Relaxed structures from a DFT study of these cases:
- a Si dangling bond (backed by two Si and one O) with added H near the interface of La-doped HfO2/SiO2 on Si(001)
- a Si dangling bond (backed by two Si and one O) near the interface of La-doped HfO2/SiO2 on Si(001)

They can include metastable forms and reference structures, such as a clean host or a free molecule. Learned potentials proposed many of the starting structures, and made any amorphous part.

A periodic cell (H5Hf29La4O128Si122, net moment 1 μB), relaxed in r2SCAN:
288
Lattice="10.8885 0 0 0 10.8885 0 -0.2157 0.2866 38.3443" pbc="T T T"
Si 7.369 1.526 0.115
Si 6.433 6.623 0.303
Si 3.573 9.503 0.274
Si 9.267 3.995 0.45
Si 1.664 7.038 0.427
Si 4.307 4.371 0.487
Si 9.962 10.073 0.469
Si 0.701 0.993 0.583
Si 5.558 2.648 1.45
Si 5.333 8.347 1.506
Si 0.004 8.245 1.608
Si 8.019 5.531 1.681
Si 2.512 0.064 1.751
Si 8.26 0.114 1.77
Si 10.773 2.809 1.802
Si 2.789 5.548 1.831
Si 4.078 1.438 2.884
Si 9.453 6.927 2.937
Si 6.744 9.617 2.943
Si 6.737 4.073 3.014
Si 1.332 4.171 3.058
Si 4.094 7.002 3.09
Si 1.263 9.556 3.141
Si 9.453 1.505 3.22
Si 5.375 0.079 4.327
Si 2.749 2.79 4.324
Si 10.818 5.581 4.328
Si 8.096 8.253 4.342
Si 5.413 5.515 4.369
Si 10.817 0.072 4.477
Si 8.06 2.829 4.505
Si 2.671 8.255 4.474
Si 1.409 1.424 5.704
Si 4.026 4.176 5.738
Si 9.47 4.258 5.715
Si 6.779 6.86 5.747
Si 6.686 1.426 5.784
Si 1.281 6.877 5.775
Si 4.043 9.631 5.773
Si 9.431 9.591 5.775
Si 0.212 3.056 6.83
Si 5.342 2.804 7.132
Si 2.667 5.525 7.115
Si 5.38 8.215 7.099
Si 10.805 8.241 7.129
Si 8.013 10.89 7.118
Si 2.679 0.073 7.157
Si 8.12 5.526 7.161
H 10.082 2.156 7.776
Si 4 1.448 8.521
Si 6.728 4.142 8.494
Si 1.339 4.197 8.501
Si 4.018 6.875 8.479
Si 9.463 6.894 8.516
Si 1.285 9.593 8.499
Si 6.694 9.558 8.502
Si 9.191 1.19 8.731
Si 10.816 5.512 9.847
Si 5.37 0.078 9.857
Si 7.976 2.746 9.935
Si 2.607 2.773 9.87
Si 5.359 5.504 9.854
Si 2.64 8.201 9.861
Si 8.078 8.229 9.866
Si 10.824 10.928 9.906
Si 9.448 4.109 11.148
Si 3.983 4.12 11.206
Si 6.726 6.858 11.224
Si 4.01 9.6 11.181
Si 9.43 9.598 11.22
Si 1.258 1.442 11.279
Si 6.637 1.411 11.344
Si 1.296 6.822 11.262
Si 8.078 5.41 12.508
Si 10.792 8.239 12.535
Si 10.748 2.829 12.613
Si 2.654 5.405 12.631
Si 5.373 8.27 12.555
Si 2.681 10.942 12.569
Si 8.106 10.959 12.625
Si 5.208 2.769 12.685
Si 9.457 6.79 13.79
Si 6.669 4.135 13.926
Si 4.031 6.865 13.872
Si 1.274 9.621 13.877
Si 9.4 1.491 14.016
Si 6.746 9.596 13.976
Si 3.865 1.4 14.134
Si 1.278 4.042 14.08
Si 0.279 0.446 15.12
Si 7.915 7.896 15.124
Si 2.462 8.037 15.134
Si 0.211 5.826 15.157
Si 5.608 5.776 15.222
Si 5.594 0.284 15.31
Si 7.748 2.606 15.343
Si 1.948 2.152 15.449
O 1.33 6.944 15.586
O 6.768 6.864 15.69
O 6.675 1.433 15.781
H 4.996 5.206 16.45
O 8.861 8.357 16.381
H 10.756 10.831 16.448
O 3.167 8.563 16.511
O 10.463 5.409 16.593
O 8.205 3.397 16.702
O 5.031 10.462 16.672
O 2.002 2.339 17.117
Si 3.776 9.759 17.397
O 2.617 10.812 17.709
Si 8.891 8.3 17.982
Si 8.125 3.946 18.221
Si 10.505 5.612 18.176
Si 1.893 1.232 18.335
O 7.223 5.288 18.372
O 7.409 7.958 18.519
O 9.413 9.727 18.479
O 0.345 0.808 18.642
O 9.867 7.09 18.582
O 9.607 4.389 18.734
O 1.097 5.583 18.817
O 4.301 9.144 18.801
O 7.502 2.779 19.124
O 5.174 6.679 19.104
Si 6.796 6.61 19.211
Si 10.292 10.667 19.471
O 2.572 1.664 19.734
Si 4.263 7.833 19.775
O 5.721 0.953 19.909
Si 2.041 5.761 20.12
O 2.79 7.205 20.052
O 3.203 4.641 20.163
Si 6.555 2.258 20.318
O 0.321 9.556 20.268
O 9.36 0.566 20.492
O 5.578 3.539 20.707
O 7.275 6.654 20.752
O 2.873 9.866 20.898
O 5.101 8.447 21.043
Hf 4.748 10.58 21.092
O 0.575 3.088 21.253
Si 4.261 4.274 21.338
O 1.05 5.65 21.426
La 9.925 7.396 21.49
Si 1.405 9.767 21.503
O 9.476 4.988 21.577
Hf 2.108 1.94 21.677
O 7.444 2.075 21.666
O 8.456 9.169 21.65
Si 0.03 4.398 21.979
O 4.916 5.546 22.092
Hf 8.354 0.262 22.168
O 1.07 0.292 22.251
O 3.925 0.936 22.342
Hf 6.781 8.276 22.331
O 3.44 3.404 22.419
O 1.075 8.53 22.441
O 6.302 10.387 22.402
La 7.327 4.574 22.516
O 7.828 6.792 23.155
O 9.625 0.538 23.597
O -0.012 4.133 23.562
O 2.641 6.801 23.696
O 10.215 7.399 23.766
O 5.29 8.118 23.837
O 1.95 1.978 23.94
Hf 4.484 6.357 23.928
O 5.784 2.586 24.075
Hf 3.994 1.777 24.212
O 7.572 9.108 24.34
O 6.207 5.167 24.481
Hf 1.148 7.854 24.451
Hf 0.477 0.793 24.57
Hf 8.64 7.467 24.977
O 1.356 9.899 24.953
O 4.163 10.819 25.009
Hf 5.865 9.732 25.248
Hf 10.713 4.284 25.527
O 0.797 6.024 25.453
O 8.995 5.472 25.576
O 10.38 2.157 25.744
Hf 5.985 3.68 25.794
O 4.179 5.84 25.864
O 4.201 2.685 26.177
O 9.856 8.457 26.244
O 2.252 7.92 26.305
O 7.697 2.979 26.412
O 4.813 8.674 26.564
Hf 2.777 9.867 26.56
O 6.663 10.906 26.631
O 1.88 0.869 26.713
O 1.531 3.98 26.809
Hf 2.319 5.924 26.79
O 7.429 7.393 26.82
Hf 9.159 1.981 27.44
O 6.315 5.04 27.366
Hf 5.395 6.862 27.351
O 9.878 4.093 27.535
Hf 8.301 5.452 27.543
O 9.684 10.908 27.726
Hf 3.175 1.986 27.816
O 4.063 10.896 27.94
Hf 9.012 8.79 27.995
O 3.795 5.959 28.296
O 1.078 6.13 28.406
O 1.726 9.56 28.412
Hf 6.145 0.352 28.516
O 9.239 6.811 28.691
O -0.148 2.139 28.806
Hf 0.669 4.054 28.808
O 7.612 1.78 28.941
O 5.037 2.132 29.042
O 7.412 9.61 29.011
Hf 0.354 11.057 29.145
O 2.514 3.391 29.155
O 5.779 7.234 29.289
O 8.037 4.645 29.43
O 10.352 9.163 29.485
O 2.267 0.925 29.572
Hf 1.154 7.732 29.699
O 3.216 8.021 29.814
Hf 3.251 10.04 29.965
Hf 6.702 3.296 30.127
O 5.257 10.226 30.137
Hf 4.134 6.178 30.242
O 5.108 4.438 30.521
Hf 6.469 8.639 30.621
O -0.053 4.648 30.654
O 2.174 5.806 30.838
Hf 9.084 5.901 30.81
O 8.107 7.628 30.892
O -0.169 7.153 31.024
La 3.59 2.351 31.142
O -0.084 0.533 31.154
O 1.5 9.252 31.19
O 6.113 2.012 31.645
O 1.19 2.913 31.732
O 5.116 7.451 31.739
O 7.861 4.274 31.84
Si 1.345 4.692 31.795
O 3.358 10.892 31.857
La 9.772 8.977 31.984
Si 0.064 1.794 32.166
O 9.455 2.346 32.293
O 7.248 9.608 32.444
O 2.953 4.317 32.532
O 9.256 6.546 32.924
Si 8.491 3.393 33.055
O 0.668 5.241 33.149
Hf 2.296 9.698 33.055
Si 6.035 1.974 33.27
Si 4.64 7.447 33.306
O 3.106 7.933 33.354
O 4.83 3.047 33.61
O 0.554 1.332 33.667
O 4.813 5.873 33.733
O 5.769 0.469 33.802
Si 3.988 4.464 33.768
O 7.392 2.559 33.9
Si 10.148 5.615 33.864
O 0.31 9.73 33.869
Si 6.483 9.874 33.858
O 9.333 4.232 34.13
O 5.511 8.575 34.092
O 3.074 10.667 34.612
Si 0.064 11.096 34.758
O 9.441 0.559 35.229
O 3.266 4.471 35.185
O 7.417 9.902 35.196
O 10.511 6.21 35.316
Si 2.635 0.421 35.998
O 2.763 2.039 36.001
O 1.012 11.02 36.069
Si 8.263 10.843 36.206
Si 2.507 3.597 36.297
O 0.959 4.082 36.305
Si 0.115 5.434 36.643
O 7.27 1.004 36.994
O 3.493 10.668 37.23
O 9.066 9.99 37.337
O 1.003 6.501 37.449
H 6.86 7.434 37.415
O 9.719 5.028 37.518
H 0.847 1.843 37.619
O 3.159 3.952 37.713
O 8.067 3.132 38.173
O 5.1 5.779 38.169
O 2.444 8.494 38.207

A periodic cell (H5Hf29La4O128Si122, charge +1), relaxed in r2SCAN:
288
Lattice="10.8885 0 0 0 10.8885 0 -0.2157 0.2866 38.3443" pbc="T T T"
Si 7.331 1.485 0.119
Si 6.408 6.596 0.289
Si 3.544 9.472 0.258
Si 9.237 3.959 0.432
Si 1.633 7.004 0.436
Si 4.274 4.347 0.489
Si 9.926 10.029 0.472
Si 0.658 0.957 0.568
Si 5.515 2.621 1.466
Si 5.302 8.318 1.489
Si 10.868 8.208 1.629
Si 2.471 0.035 1.732
Si 7.994 5.493 1.664
Si 8.234 0.084 1.776
Si 10.745 2.779 1.793
Si 2.765 5.524 1.843
Si 4.002 1.417 2.889
Si 9.433 6.852 2.939
Si 6.711 9.588 2.924
Si 6.71 4.052 3.012
Si 1.303 4.141 3.06
Si 4.074 6.983 3.087
Si 1.24 9.538 3.145
Si 9.429 1.482 3.216
Si 5.316 0.044 4.29
Si 8.058 8.189 4.296
Si 2.687 2.764 4.362
Si 5.388 5.496 4.366
Si 10.794 5.521 4.364
Si 10.799 0.066 4.477
Si 8.049 2.817 4.499
Si 2.651 8.233 4.471
Si 6.612 1.428 5.718
Si 4.004 4.158 5.736
Si 6.758 6.841 5.74
Si 9.424 9.507 5.698
Si 1.335 1.413 5.784
Si 9.451 4.192 5.787
Si 1.266 6.857 5.774
Si 4.018 9.615 5.77
Si 7.835 10.711 6.902
Si 5.331 2.8 7.138
Si 0.004 2.868 7.098
Si 2.655 5.51 7.113
Si 5.369 8.207 7.091
Si 10.799 8.234 7.133
Si 2.682 0.069 7.162
Si 8.113 5.536 7.159
H 8.923 0.705 7.667
Si 3.999 1.45 8.527
Si 1.328 4.186 8.518
Si 6.727 4.156 8.483
Si 4.012 6.866 8.481
Si 9.469 6.891 8.519
Si 6.682 9.542 8.536
Si 1.297 9.591 8.496
Si 9.673 1.661 8.695
Si 0.01 0.087 9.915
Si 5.386 0.101 9.864
Si 2.637 2.796 9.887
Si 8.034 2.803 9.906
Si -0.043 5.541 9.862
Si 5.375 5.518 9.859
Si 2.658 8.212 9.865
Si 8.11 8.241 9.872
Si 4.013 4.142 11.218
Si 9.483 4.151 11.174
Si 6.748 6.876 11.228
Si 4.038 9.61 11.184
Si 9.45 9.652 11.199
Si 6.702 1.422 11.319
Si 1.32 1.465 11.319
Si 1.324 6.848 11.273
Si 8.106 5.445 12.525
Si -0.066 8.29 12.517
Si 10.782 2.85 12.627
Si 2.679 5.426 12.644
Si 5.4 8.283 12.559
Si 2.735 10.959 12.592
Si 8.141 10.981 12.637
Si 5.268 2.788 12.668
Si 9.494 6.837 13.783
Si 6.707 4.153 13.934
Si 4.061 6.882 13.879
Si 1.306 9.645 13.879
Si 9.438 1.513 14.028
Si 6.773 9.614 13.976
Si 3.919 1.424 14.14
Si 1.306 4.065 14.094
Si 0.321 0.466 15.128
Si 7.949 7.921 15.131
Si 2.493 8.06 15.135
Si 5.638 5.793 15.23
Si 0.236 5.854 15.165
Si 5.633 0.301 15.323
Si 7.785 2.627 15.358
Si 1.988 2.177 15.461
O 1.363 6.967 15.576
O 6.802 6.881 15.674
O 6.719 1.446 15.78
O 8.892 8.382 16.379
H 5.027 5.225 16.457
O 3.199 8.596 16.497
H 10.794 10.847 16.451
O 10.48 5.442 16.59
O 8.232 3.426 16.703
O 5.072 10.47 16.671
O 2.029 2.366 17.117
Si 3.807 9.782 17.404
O 2.656 10.849 17.682
Si 8.913 8.323 17.989
Si 8.144 3.968 18.233
Si 10.528 5.634 18.182
Si 1.921 1.252 18.344
O 7.243 5.31 18.364
O 7.427 7.975 18.5
O 9.436 9.753 18.471
O 0.373 0.818 18.625
O 9.889 7.111 18.577
O 9.631 4.407 18.727
O 1.123 5.6 18.81
O 4.318 9.153 18.797
O 7.517 2.793 19.117
O 5.193 6.7 19.1
Si 6.815 6.632 19.212
Si 10.321 10.683 19.472
O 2.597 1.678 19.737
Si 4.281 7.848 19.784
O 5.745 0.961 19.908
Si 2.061 5.771 20.125
O 2.809 7.216 20.054
O 3.224 4.655 20.163
Si 6.574 2.268 20.32
O 0.353 9.567 20.252
O 9.392 0.584 20.492
O 5.595 3.545 20.706
O 7.301 6.677 20.746
O 2.903 9.868 20.892
O 5.128 8.464 21.042
Hf 4.773 10.598 21.108
O 0.588 3.095 21.242
Si 4.28 4.283 21.34
O 1.06 5.655 21.422
La 9.94 7.405 21.503
Si 1.433 9.77 21.496
O 9.486 4.996 21.558
O 8.476 9.186 21.648
Hf 2.12 1.953 21.689
O 7.469 2.087 21.663
Si 0.035 4.401 21.971
O 4.945 5.553 22.09
O 1.095 0.294 22.24
Hf 8.382 0.274 22.171
O 3.939 0.951 22.345
Hf 6.802 8.29 22.339
O 3.454 3.419 22.42
O 1.095 8.531 22.428
O 6.326 10.404 22.412
La 7.349 4.578 22.529
O 7.852 6.801 23.151
O 9.652 0.542 23.6
O -0.025 4.129 23.553
O 2.663 6.799 23.674
O 10.232 7.414 23.772
O 5.304 8.125 23.835
O 1.958 1.987 23.936
Hf 4.504 6.361 23.926
O 5.791 2.596 24.08
Hf 4.005 1.782 24.224
O 7.585 9.111 24.343
Hf 1.175 7.848 24.439
O 6.228 5.178 24.487
Hf 0.498 0.796 24.587
O 1.373 9.891 24.944
Hf 8.655 7.472 24.984
O 4.176 10.822 25.007
Hf 5.876 9.736 25.25
O 0.82 6.011 25.433
Hf 10.719 4.281 25.524
O 9.009 5.478 25.577
O 10.382 2.156 25.75
Hf 5.988 3.691 25.799
O 4.187 5.834 25.859
O 4.206 2.689 26.182
O 2.263 7.912 26.3
O 9.857 8.461 26.257
O 7.702 3 26.423
O 4.816 8.677 26.562
Hf 2.781 9.862 26.556
O 6.669 10.911 26.636
O 1.887 0.872 26.682
O 1.537 3.971 26.811
Hf 2.326 5.914 26.786
O 7.432 7.393 26.822
Hf 9.158 1.982 27.444
O 6.314 5.044 27.375
Hf 5.396 6.865 27.35
O 9.885 4.092 27.534
Hf 8.302 5.444 27.539
O 9.678 10.908 27.735
Hf 3.167 1.986 27.81
O 4.056 10.896 27.939
Hf 9.002 8.787 28
O 3.796 5.954 28.291
O 1.078 6.126 28.4
O 1.715 9.561 28.403
Hf 6.141 0.353 28.519
O 9.236 6.803 28.695
O -0.151 2.137 28.812
Hf 0.668 4.054 28.811
O 7.605 1.778 28.944
O 5.029 2.131 29.044
O 7.404 9.609 29.018
O 2.511 3.386 29.158
Hf 0.342 11.053 29.157
O 5.769 7.235 29.29
O 8.037 4.635 29.428
O 10.341 9.159 29.49
O 2.257 0.922 29.567
Hf 1.141 7.729 29.688
O 3.201 8.016 29.813
Hf 3.244 10.037 29.955
Hf 6.694 3.294 30.127
O 5.247 10.223 30.137
Hf 4.124 6.172 30.237
O 5.099 4.434 30.526
Hf 6.456 8.635 30.62
O -0.06 4.64 30.659
O 2.17 5.789 30.839
Hf 9.077 5.897 30.801
O 8.096 7.623 30.892
O -0.174 7.146 31.021
La 3.581 2.348 31.138
O -0.093 0.528 31.17
O 1.485 9.251 31.183
O 6.104 2.01 31.65
O 1.18 2.905 31.745
O 5.104 7.441 31.741
O 7.849 4.277 31.842
Si 1.335 4.685 31.8
O 3.348 10.884 31.853
La 9.758 8.969 31.977
Si 0.05 1.793 32.176
O 9.442 2.347 32.296
O 7.233 9.601 32.447
O 2.94 4.308 32.548
O 9.249 6.555 32.926
Hf 2.28 9.689 33.038
Si 8.478 3.396 33.055
O 0.659 5.239 33.154
Si 6.028 1.972 33.273
Si 4.621 7.44 33.303
O 3.086 7.925 33.349
O 4.823 3.042 33.624
O 0.525 1.335 33.687
O 4.795 5.871 33.749
O 5.763 0.467 33.813
Si 3.979 4.457 33.776
O 7.384 2.558 33.906
Si 10.137 5.617 33.858
O 0.295 9.724 33.87
Si 6.461 9.865 33.854
O 9.318 4.236 34.133
O 5.485 8.572 34.093
O 3.063 10.659 34.604
Si 0.048 11.082 34.762
O 3.262 4.454 35.202
O 7.394 9.876 35.2
O 9.428 0.535 35.264
O 10.501 6.201 35.321
Si 2.62 0.401 35.988
O 2.754 2.017 36.029
O 1 11 36.076
Si 8.239 10.808 36.209
Si 2.491 3.577 36.295
O 0.939 4.054 36.304
Si 0.086 5.401 36.631
O 7.241 0.962 37.012
O 3.474 10.636 37.227
H 6.834 7.404 37.401
O 9.022 9.944 37.354
O 9.683 4.977 37.496
O 0.956 6.454 37.482
H 0.789 1.815 37.605
O 3.115 3.934 37.731
O 8.015 3.1 38.191
O 5.073 5.748 38.178
O 2.409 8.461 38.216

A periodic cell (H5Hf29La4O128Si122, charge +1), relaxed in r2SCAN:
288
Lattice="10.8885 0 0 0 10.8885 0 -0.2157 0.2866 38.3443" pbc="T T T"
Si 7.333 1.511 0.112
Si 6.406 6.626 0.298
Si 3.54 9.498 0.265
Si 9.236 3.989 0.436
Si 1.628 7.031 0.436
Si 4.272 4.373 0.489
Si 9.92 10.059 0.474
Si 0.659 0.986 0.575
Si 5.52 2.649 1.47
Si 5.301 8.346 1.51
Si 10.862 8.241 1.636
Si 2.469 0.062 1.748
Si 7.992 5.523 1.677
Si 8.221 0.107 1.781
Si 10.741 2.806 1.801
Si 2.755 5.546 1.847
Si 4.024 1.431 2.889
Si 9.43 6.891 2.948
Si 6.713 9.61 2.945
Si 6.713 4.072 3.016
Si 1.303 4.161 3.065
Si 4.069 7 3.089
Si 9.425 1.502 3.217
Si 1.24 9.557 3.153
Si 5.326 0.07 4.322
Si 8.08 8.24 4.333
Si 2.702 2.775 4.352
Si 5.39 5.517 4.379
Si 10.793 5.557 4.364
Si 10.792 0.085 4.495
Si 8.037 2.832 4.514
Si 2.648 8.252 4.487
Si 3.99 4.184 5.731
Si 6.75 6.88 5.74
Si 6.626 1.435 5.758
Si 1.326 1.462 5.763
Si 9.441 4.234 5.769
Si 1.249 6.891 5.785
Si 4.002 9.642 5.784
Si 9.383 9.598 5.758
Si 5.313 2.818 7.129
Si -0.038 2.889 7.074
Si 2.628 5.517 7.119
Si 5.372 8.241 7.107
Si 7.975 10.937 7.085
Si 2.637 0.086 7.18
Si 8.096 5.557 7.158
Si 10.788 8.281 7.152
H 10.588 0.25 7.463
Si 9.652 1.235 8.257
Si 3.999 1.445 8.521
Si 6.766 4.109 8.465
Si 1.301 4.166 8.503
Si 4.042 6.838 8.463
Si 9.471 6.897 8.514
Si 1.314 9.569 8.547
Si 6.714 9.583 8.505
Si 8.099 2.716 9.841
Si 5.388 0.081 9.857
Si 2.618 2.778 9.876
Si -0.045 5.53 9.857
Si 5.397 5.475 9.859
Si 2.696 8.17 9.876
Si 8.099 8.245 9.864
Si -0.007 10.94 9.954
Si 9.491 4.093 11.121
Si 4.006 4.117 11.2
Si 6.752 6.857 11.208
Si 4.048 9.594 11.183
Si 9.443 9.623 11.219
Si 6.723 1.414 11.278
Si 1.294 1.453 11.31
Si 1.33 6.824 11.267
Si 8.1 5.401 12.492
Si -0.059 8.258 12.528
Si 10.781 2.845 12.634
Si 2.681 5.402 12.646
Si 5.407 8.268 12.566
Si 2.723 10.932 12.58
Si 8.13 10.963 12.641
Si 5.269 2.772 12.651
Si 9.499 6.783 13.762
Si 6.708 4.127 13.912
Si 4.066 6.857 13.872
Si 1.308 9.622 13.878
Si 9.439 1.494 14.022
Si 6.783 9.586 13.984
Si 3.922 1.397 14.113
Si 1.316 4.045 14.096
Si 0.32 0.442 15.128
Si 7.96 7.881 15.126
Si 2.5 8.037 15.139
Si 0.243 5.832 15.171
Si 5.642 5.764 15.225
Si 5.633 0.276 15.322
Si 7.784 2.608 15.356
Si 1.992 2.154 15.458
O 1.363 6.952 15.578
O 6.806 6.85 15.67
O 6.712 1.43 15.771
O 8.913 8.331 16.372
H 5.04 5.186 16.451
O 3.209 8.572 16.5
H 10.791 10.826 16.451
O 10.486 5.424 16.596
O 8.22 3.415 16.699
O 5.06 10.468 16.676
O 2.038 2.342 17.113
Si 3.803 9.765 17.408
O 2.64 10.819 17.686
Si 8.921 8.297 17.983
Si 8.14 3.953 18.232
Si 10.529 5.612 18.189
Si 1.917 1.231 18.342
O 7.244 5.297 18.368
O 7.43 7.959 18.49
O 9.441 9.732 18.456
O 0.366 0.808 18.62
O 9.891 7.088 18.586
O 9.629 4.383 18.725
O 1.124 5.577 18.816
O 4.322 9.14 18.799
O 7.511 2.777 19.113
O 5.195 6.689 19.102
Si 6.817 6.621 19.212
Si 10.316 10.667 19.464
O 2.594 1.661 19.734
Si 4.281 7.836 19.787
O 5.741 0.952 19.91
Si 2.061 5.757 20.131
O 2.81 7.202 20.053
O 3.225 4.641 20.171
O 0.352 9.555 20.245
Si 6.573 2.257 20.321
O 9.383 0.566 20.481
O 5.597 3.536 20.711
O 7.303 6.672 20.745
O 2.903 9.854 20.889
O 5.126 8.451 21.046
Hf 4.771 10.587 21.108
O 0.588 3.087 21.243
Si 4.283 4.272 21.347
O 1.06 5.646 21.427
La 9.939 7.395 21.505
Si 1.431 9.761 21.489
O 9.485 4.987 21.554
O 8.478 9.176 21.648
Hf 2.118 1.943 21.686
O 7.472 2.078 21.662
Si 0.032 4.392 21.972
O 4.947 5.544 22.095
O 1.093 0.286 22.229
Hf 8.384 0.265 22.169
O 3.936 0.94 22.344
Hf 6.804 8.283 22.34
O 3.457 3.407 22.427
O 1.093 8.525 22.424
O 6.327 10.396 22.409
La 7.35 4.569 22.536
O 7.854 6.795 23.152
O 9.654 0.538 23.597
O -0.034 4.121 23.554
O 2.667 6.8 23.67
O 10.233 7.413 23.775
O 5.307 8.121 23.837
O 1.955 1.979 23.931
Hf 4.506 6.358 23.928
O 5.791 2.598 24.079
Hf 4.005 1.783 24.22
O 7.585 9.11 24.341
Hf 1.178 7.846 24.436
O 6.231 5.177 24.491
Hf 0.497 0.794 24.593
O 1.375 9.889 24.941
Hf 8.655 7.474 24.985
O 4.177 10.822 25.005
Hf 5.876 9.736 25.251
O 0.825 6.007 25.427
Hf 10.718 4.28 25.525
O 9.01 5.48 25.578
O 10.38 2.156 25.751
Hf 5.986 3.691 25.801
O 4.187 5.832 25.86
O 4.202 2.688 26.177
O 2.262 7.911 26.299
O 9.856 8.464 26.259
O 7.7 2.998 26.421
O 4.815 8.677 26.562
Hf 2.781 9.861 26.556
O 6.668 10.912 26.634
O 1.884 0.871 26.679
O 1.535 3.97 26.812
Hf 2.325 5.914 26.788
O 7.43 7.394 26.822
Hf 9.156 1.983 27.446
O 6.314 5.045 27.376
Hf 5.396 6.866 27.352
O 9.883 4.094 27.534
Hf 8.302 5.448 27.54
O 9.677 10.91 27.735
Hf 3.163 1.989 27.808
O 4.054 10.899 27.937
Hf 9.002 8.791 28.002
O 3.796 5.957 28.293
O 1.075 6.128 28.398
O 1.714 9.563 28.403
Hf 6.138 0.356 28.517
O 9.235 6.806 28.696
O -0.153 2.139 28.813
Hf 0.665 4.055 28.812
O 7.603 1.782 28.944
O 5.027 2.135 29.04
O 7.402 9.614 29.017
O 2.509 3.39 29.157
Hf 0.342 11.056 29.157
O 5.77 7.238 29.291
O 8.038 4.639 29.428
O 10.341 9.163 29.491
O 2.256 0.925 29.564
Hf 1.142 7.731 29.691
O 3.203 8.022 29.81
Hf 3.242 10.041 29.956
Hf 6.694 3.299 30.126
O 5.246 10.229 30.137
Hf 4.125 6.178 30.239
O 5.099 4.44 30.523
Hf 6.457 8.642 30.621
O -0.061 4.647 30.658
O 2.167 5.802 30.837
Hf 9.076 5.903 30.802
O 8.096 7.63 30.892
O -0.174 7.152 31.022
La 3.581 2.354 31.135
O -0.092 0.534 31.169
O 1.488 9.255 31.184
O 6.102 2.018 31.649
O 1.181 2.913 31.741
O 5.102 7.451 31.741
O 7.849 4.283 31.842
Si 1.335 4.693 31.797
O 3.348 10.893 31.854
La 9.759 8.975 31.979
Si 0.051 1.8 32.173
O 9.443 2.354 32.295
O 7.233 9.61 32.447
O 2.943 4.319 32.539
O 9.249 6.559 32.925
Hf 2.28 9.7 33.042
Si 8.479 3.403 33.055
O 0.66 5.244 33.153
Si 6.026 1.981 33.272
Si 4.622 7.45 33.305
O 3.088 7.936 33.353
O 4.821 3.052 33.624
O 0.529 1.344 33.683
O 4.796 5.88 33.747
O 5.76 0.476 33.81
Si 3.977 4.467 33.771
O 7.383 2.565 33.904
Si 10.138 5.622 33.858
O 0.295 9.734 33.871
Si 6.462 9.876 33.854
O 9.319 4.242 34.133
O 5.488 8.581 34.094
O 3.06 10.671 34.609
Si 0.047 11.095 34.761
O 3.25 4.469 35.192
O 7.393 9.893 35.201
O 9.427 0.551 35.254
O 10.502 6.213 35.317
Si 2.616 0.419 35.99
O 2.748 2.035 36.026
O 0.996 11.017 36.077
Si 8.239 10.829 36.205
Si 2.489 3.596 36.294
O 0.938 4.075 36.317
Si 0.086 5.424 36.635
O 7.244 0.99 37.004
O 3.468 10.661 37.234
H 6.827 7.437 37.409
O 9.024 9.971 37.353
O 9.681 5.01 37.501
O 0.955 6.486 37.477
H 0.801 1.835 37.611
O 3.13 3.954 37.722
O 8.023 3.123 38.191
O 5.071 5.779 38.185
O 2.412 8.484 38.221
